Relaxed surfaces of LiMoF7 (P213)

Miller indices refer to the conventional cell with roughly a = 7.8 Å. A slab's termination, or an adsorbate's site, needn't be the most stable one. Unless it was free, the lattice is the bulk crystal's, which may come from another functional.

A (100) slab (56 F, 8 Li and 8 Mo atoms), relaxed in r2SCAN+rVV10+U with the first 32 atoms held:
72
Lattice="7.6623 0 0 0 7.6623 0 0 0 30.036" pbc="T T F"
F 6.367 5.127 11.807
F 4.034 5.681 12.817
F 1.85 0.285 12.899
Li 3.634 3.634 12.905
Mo 7.428 4.066 12.868
F 7.572 2.168 13.001
F 1.663 3.933 13.012
F 3.741 1.663 13.204
F 5.494 7.561 13.192
Li 7.465 0.198 13.3
F 5.681 3.546 13.305
Mo 3.597 7.428 13.337
F 0.203 5.812 13.387
F 2.536 6.367 14.398
F 7.561 3.921 14.766
F 3.546 4.034 14.952
F 4.116 0.203 15.084
F 0.101 0.09 15.27
F 5.127 2.536 15.638
F 7.459 1.981 16.649
Mo 4.066 3.597 16.699
Li 0.198 4.029 16.736
F 1.981 7.377 16.73
F 2.168 3.73 16.844
F 3.921 5.494 16.832
F 5.999 0.101 17.024
F 0.09 5.999 17.035
F 5.812 4.116 17.137
Li 4.029 7.465 17.131
Mo 0.234 0.234 17.168
F 3.628 1.85 17.219
F 1.295 1.295 18.229
F 4.805 3.179 7.498
F 3.337 4.921 7.643
F 0.306 7.548 7.565
F 7.486 1.868 8.801
Mo 3.939 3.814 8.997
F 2.06 3.632 9.083
F 6.048 0.028 9.217
F 3.809 1.915 9.186
F 2.045 7.077 9.169
Li 0.035 3.894 9.28
Mo 0.298 0.127 9.386
F 0.017 5.874 9.366
F 5.738 3.678 9.585
Li 4.097 7.612 9.588
F 4.243 5.554 9.664
F 1.399 1.263 10.336
F 3.67 3.601 10.893
F 0.293 3.594 11.13
F 7.432 7.485 11.168
F 3.738 7.609 11.448
F 3.924 3.778 18.588
F 0.23 3.654 18.868
F 7.369 7.425 18.906
F 3.992 7.432 19.143
F 6.263 5.094 19.7
F 3.419 1.723 20.372
Li 3.565 3.781 20.448
F 1.924 7.509 20.451
Mo 7.364 3.958 20.65
F 7.646 2.043 20.67
Li 7.628 0.063 20.756
F 1.615 3.859 20.819
F 5.617 3.246 20.867
F 3.853 5.746 20.85
F 5.603 7.463 20.953
Mo 3.723 7.645 21.039
F 0.176 5.699 21.235
F 4.325 1.09 22.393
F 7.357 3.717 22.47
F 2.857 7.011 22.538

A (110) slab (56 F, 8 Li and 8 Mo atoms), relaxed in r2SCAN+rVV10+U with the first 28 atoms held:
72
Lattice="7.6623 0 0 0 10.8362 0 0 0 26.371" pbc="T T F"
F 1.981 10.778 11.486
Li 3.634 5.418 11.551
F 5.681 5.073 11.773
F 1.663 5.553 11.839
Mo 7.428 5.75 11.831
F 6.367 7.25 11.831
Li 4.029 10.557 11.831
F 5.999 0.008 11.966
Mo 0.234 0 12.162
F 5.127 2.709 12.708
F 4.034 6.928 12.938
F 7.459 1.602 13.03
F 7.561 4.306 13.071
F 7.377 9.292 13.088
F 3.628 1.107 13.341
F 3.546 4.254 13.283
F 3.73 9.24 13.3
F 0.203 6.618 13.433
F 1.295 0 13.663
Mo 4.066 2.709 14.209
F 2.168 2.701 14.405
Li 0.198 2.989 14.54
F 2.536 6.295 14.54
Mo 3.597 7.796 14.54
F 5.494 7.992 14.532
F 1.85 8.472 14.598
Li 7.465 8.127 14.82
F 5.812 2.767 14.885
F 3.481 6.948 7.643
F 4.534 1.638 7.715
F 4.142 9.286 7.732
F 3.665 3.874 7.99
F 2.63 0.883 8.761
F 6.029 8.57 8.892
Mo 4.213 7.952 8.987
Mo 3.609 2.419 9.105
F 1.766 2.948 9.136
F 5.289 6.435 9.089
F 2.323 8.531 9.076
F 5.489 2.894 9.432
Li 0.449 8.377 9.359
Li 7.37 2.738 9.65
F 0.289 6.672 10.259
F 3.404 6.88 10.349
F 4.269 9.171 10.434
F 3.512 3.713 10.523
F 4.056 1.326 10.581
F 7.603 4.328 10.592
F 0.101 1.213 10.691
F 0.085 9.573 10.743
F 3.916 3.972 15.628
F 3.932 1.496 15.68
F 0.225 1.383 15.79
F 3.771 9.217 15.779
F 7.343 9.832 15.848
F 0.438 4.374 15.937
F 7.235 6.665 16.022
F 4.12 6.874 16.112
Li 3.539 10.807 16.721
F 1.658 10.651 16.938
Li 4.28 5.168 17.012
F 5.597 10.598 17.235
Mo 7.44 0.29 17.266
F 6.154 5.014 17.295
F 1.458 7.11 17.282
Mo 0.382 5.593 17.384
F 2.198 4.975 17.479
F 6.461 1.826 17.61
F 7.496 9.671 18.381
F 0.31 4.259 18.639
F 0.703 1.071 18.656
F 7.312 6.598 18.728

A (210) slab (84 F, 12 Li and 12 Mo atoms), relaxed in r2SCAN+rVV10+U with the first 54 atoms held:
108
Lattice="7.6623 0 0 0 17.1335 0 0 0 28.3359" pbc="T T F"
F 3.546 7.003 11.75
F 0.101 15.235 11.791
F 4.116 15.452 11.809
Mo 4.066 5.245 12.14
F 1.981 13.761 12.109
F 3.741 0.653 12.274
F 2.168 5.175 12.324
F 4.034 9.649 12.268
Li 4.029 13.442 12.366
Li 0.198 5.405 12.543
F 7.572 1.06 12.635
F 0.203 9.198 12.641
F 5.999 13.672 12.586
F 5.812 5.086 12.8
Mo 0.234 13.602 12.769
F 0.285 3.395 13.1
F 3.933 3.612 13.118
F 7.377 11.844 13.159
F 3.73 11.728 13.344
F 2.536 8.542 13.589
Li 3.634 1.802 13.903
F 3.921 5.975 13.897
F 5.681 1.404 14.004
Mo 3.597 9.966 14.063
F 5.494 10.154 14.118
F 7.459 14.848 14.099
F 5.127 15.999 14.143
F 1.663 1.839 14.218
F 1.295 13.127 14.193
F 3.628 14.279 14.237
Mo 7.428 2.028 14.273
F 1.85 10.589 14.332
F 0.09 6.019 14.439
Li 7.465 10.192 14.433
F 6.367 3.451 14.747
F 7.561 0.266 14.992
F 3.546 0.15 15.177
F 0.101 8.381 15.218
F 4.116 8.599 15.236
F 1.981 6.908 15.536
Mo 4.066 15.525 15.567
F 4.034 2.796 15.695
F 3.741 10.933 15.701
Li 4.029 6.588 15.793
F 2.168 15.455 15.75
F 5.999 6.818 16.012
Li 0.198 15.685 15.97
F 0.203 2.344 16.067
F 7.572 11.34 16.062
Mo 0.234 6.749 16.196
F 5.812 15.366 16.227
F 0.285 13.675 16.527
F 3.933 13.892 16.545
F 7.377 4.991 16.586
F 4.497 12.489 7.195
F 2.976 10.772 7.59
F 2.914 13.476 8.575
Mo 3.799 11.893 8.795
F 5.7 11.85 9.019
F 4.474 16.137 9.127
F 0.164 9.665 9.182
F 0.084 7.407 9.532
F 4.111 10.175 9.615
F 2.061 11.547 9.634
Li 0.007 11.622 9.609
F 3.802 1.284 9.698
F 2.471 15.528 10.086
F 4.062 12.602 10.552
Mo 3.652 16.844 10.622
F 5.153 5.723 10.71
Li 3.782 8.68 10.684
F 3.592 4.046 10.83
F 5.779 8.298 10.764
Mo 7.595 8.724 10.821
F 1.804 8.825 10.814
F 5.583 0.046 10.903
F 1.886 0.426 10.863
F 6.835 10.434 11.035
F 0.056 12.91 11.004
Li 7.426 16.99 11.215
F 0.04 7.077 11.799
F 3.871 4.917 16.537
Li 3.595 12.136 17.121
F 3.004 1.56 17.3
F 3.887 16.217 17.332
F 1.752 11.947 17.433
F 5.635 3.168 17.522
Mo 3.763 3.27 17.515
F 7.423 7.948 17.506
F 5.717 11.568 17.473
F 1.948 3.695 17.572
F 1.321 6.271 17.626
Li 7.613 3.313 17.651
Mo 7.483 12.283 17.714
F 0.23 16.525 17.784
F 6.302 13.599 18.249
F 7.633 10.709 18.638
Li 3.838 0.372 18.727
F 5.893 0.446 18.702
F 0.28 1.818 18.721
F 3.915 4.586 18.804
F 3.995 2.329 19.154
F 0.643 12.99 19.209
F 1.869 0.143 19.317
Mo 7.63 0.101 19.541
F 6.745 15.651 19.761
F 6.808 1.221 20.746
F 0.666 16.638 21.141

A (201) slab (84 F, 12 Li and 12 Mo atoms), relaxed in r2SCAN+rVV10+U with the first 54 atoms held:
108
Lattice="7.6623 0 0 0 17.1335 0 0 0 28.1259" pbc="T T F"
F 7.572 13.978 11.62
F 3.628 4.954 11.823
F 6.367 0.025 11.875
Mo 4.066 6.749 12.14
Li 3.634 15.332 12.189
F 2.168 6.803 12.329
Mo 7.428 15.735 12.35
F 7.377 2.359 12.423
Li 0.198 7.119 12.366
F 1.663 15.551 12.419
F 1.295 4.006 12.479
F 5.681 15.074 12.509
F 3.73 2.377 12.64
F 4.116 11.289 12.604
F 0.101 11.104 12.721
F 5.812 7.017 12.764
F 4.034 0.069 13.027
F 3.921 8.386 13.108
F 0.09 8.747 13.515
F 0.203 17.065 13.596
F 3.933 6.029 13.902
F 1.981 10.116 13.859
F 0.285 5.844 14.018
F 7.561 14.757 13.983
F 1.85 2.059 14.114
F 5.127 13.127 14.143
F 5.494 1.582 14.203
F 3.546 14.774 14.2
Mo 3.597 1.399 14.273
Li 4.029 10.015 14.256
F 5.999 10.331 14.294
Li 7.465 1.802 14.433
Mo 0.234 10.385 14.482
F 2.536 17.109 14.747
F 7.459 12.18 14.799
F 3.741 3.156 15.002
F 7.572 3.698 15.047
F 6.367 6.878 15.302
F 3.628 11.807 15.25
Li 3.634 5.052 15.616
Mo 4.066 13.602 15.567
F 1.663 5.271 15.846
Mo 7.428 5.454 15.776
F 7.377 9.212 15.849
F 2.168 13.656 15.755
Li 0.198 13.972 15.793
F 5.681 4.794 15.936
F 1.295 10.859 15.906
F 4.116 1.009 16.031
F 0.101 0.824 16.147
F 3.73 9.23 16.067
F 5.812 13.871 16.19
F 4.034 6.922 16.454
F 3.921 15.24 16.534
F 4.685 16.552 7.169
F 3.605 1.424 7.663
F 2.975 15.595 8.36
Mo 3.93 17.119 8.757
F 5.804 17.059 9.104
F 2.107 0.439 9.244
Li 0.167 0.353 9.329
F 0.177 4.228 9.337
F 3.72 12.652 9.252
F 4.449 10.435 9.917
F 4.211 1.467 9.971
F 7.488 1.965 10.085
F 3.947 16.205 10.438
F 1.932 3.046 10.486
F 1.777 12.344 10.591
F 0.269 16.064 10.56
F 5.135 6.268 10.703
F 3.549 7.9 10.805
Li 4.037 3.095 10.939
Mo 3.583 11.765 10.854
F 5.486 12.296 10.92
F 5.974 3.676 11.001
Mo 0.213 3.584 11.064
F 2.511 10.294 11.185
Li 7.341 12.194 11.236
F 7.586 5.441 11.332
F 3.52 13.473 11.71
F 0.177 15.632 16.9
F 0.26 6.84 16.985
F 3.933 12.919 17.346
F 7.554 4.525 17.368
Li 3.892 16.842 17.435
F 0.191 12.774 17.486
F 1.94 17.024 17.564
Mo 3.683 8.261 17.735
F 5.577 8.297 17.667
Li 7.527 8.746 17.682
F 1.906 8.873 17.692
F 5.887 16.612 17.79
Mo 0.037 0.137 17.91
F 6.596 1.618 18.067
F 3.917 10.102 18.222
F 2.743 6.776 18.315
F 7.33 10.544 18.332
Li 3.522 11.784 18.798
F 0.925 1.248 19.09
F 1.655 11.707 19.069
F 6.416 13.784 19.053
Mo 7.429 12.247 19.245
F 0.07 16.148 19.345
F 4.078 8.191 19.53
F 5.615 11.709 19.464
F 0.68 13.462 20.281
F 7.558 11.234 20.773

A (100) slab (84 F, 12 Li and 12 Mo atoms), relaxed in r2SCAN+rVV10+U with the first 42 atoms held:
108
Lattice="7.6623 0 0 0 7.6623 0 0 0 37.6983" pbc="T T F"
F 2.536 6.367 14.398
F 7.561 3.921 14.766
F 3.546 4.034 14.952
F 4.116 0.203 15.084
F 0.101 0.09 15.27
F 5.127 2.536 15.638
F 7.459 1.981 16.649
Mo 4.066 3.597 16.699
Li 0.198 4.029 16.736
F 1.981 7.377 16.73
F 2.168 3.73 16.844
F 3.921 5.494 16.832
F 5.999 0.101 17.024
F 0.09 5.999 17.035
F 5.812 4.116 17.137
Li 4.029 7.465 17.131
Mo 0.234 0.234 17.168
F 3.628 1.85 17.219
F 1.295 1.295 18.229
F 3.933 3.741 18.597
F 0.285 3.628 18.783
F 7.377 7.459 18.915
F 3.73 7.572 19.101
F 6.367 5.127 19.469
Mo 7.428 4.066 20.53
F 4.034 5.681 20.48
F 1.85 0.285 20.562
Li 3.634 3.634 20.567
F 7.572 2.168 20.663
F 1.663 3.933 20.675
F 3.741 1.663 20.866
F 5.494 7.561 20.855
Li 7.465 0.198 20.962
F 5.681 3.546 20.968
F 0.203 5.812 21.05
Mo 3.597 7.428 20.999
F 2.536 6.367 22.06
F 7.561 3.921 22.428
F 3.546 4.034 22.615
F 4.116 0.203 22.746
F 0.101 0.09 22.933
F 5.127 2.536 23.301
F 4.759 3.143 7.433
F 0.314 7.454 7.546
F 3.274 4.856 7.638
F 7.465 1.782 8.787
Mo 3.929 3.751 8.963
F 3.787 1.857 9.111
F 6.047 7.568 9.133
F 2.051 3.602 9.161
F 2.044 6.99 9.151
Li 0.05 3.794 9.333
Mo 0.297 0.044 9.364
F 0.038 5.797 9.429
F 5.746 3.661 9.482
Li 4.113 7.544 9.605
F 4.189 5.484 9.669
F 1.418 1.179 10.287
F 3.755 3.477 10.874
F 7.348 7.522 11.139
F 0.175 3.312 11.175
F 3.872 0.104 11.464
F 6.429 5.032 11.716
F 1.849 0.116 12.723
F 3.954 5.716 12.687
Li 3.628 3.629 12.805
F 1.648 3.986 12.92
Mo 7.42 4.004 12.876
Li 7.476 0.148 13.239
F 7.624 2.125 13.187
F 5.489 7.537 13.233
F 3.575 1.675 13.31
F 5.659 3.501 13.267
Mo 3.591 7.441 13.336
F 0.105 5.779 13.392
F 7.557 1.948 24.306
Mo 4.072 3.61 24.362
F 4.087 5.507 24.388
F 2.003 7.332 24.431
F 2.173 3.706 24.465
Li 0.186 3.98 24.459
F 0.038 5.957 24.511
Mo 0.242 0.173 24.822
F 6.014 0.155 24.779
Li 4.034 7.461 24.893
F 3.708 1.885 25.012
F 5.813 3.948 24.975
F 1.233 1.201 25.982
F 3.79 3.935 26.234
F 7.487 7.143 26.523
F 0.314 3.691 26.559
F 3.907 7.309 26.824
F 6.245 5.01 27.411
F 3.473 1.653 28.029
Li 3.549 3.712 28.094
F 1.916 7.493 28.217
F 7.625 1.966 28.27
Mo 7.365 3.875 28.335
Li 7.612 7.626 28.365
F 5.618 3.159 28.548
F 5.611 7.434 28.537
F 1.615 3.737 28.565
F 3.876 5.688 28.588
Mo 3.733 7.582 28.735
F 0.197 5.613 28.912
F 4.389 1.025 30.061
F 7.349 3.623 30.152
F 2.904 6.974 30.266
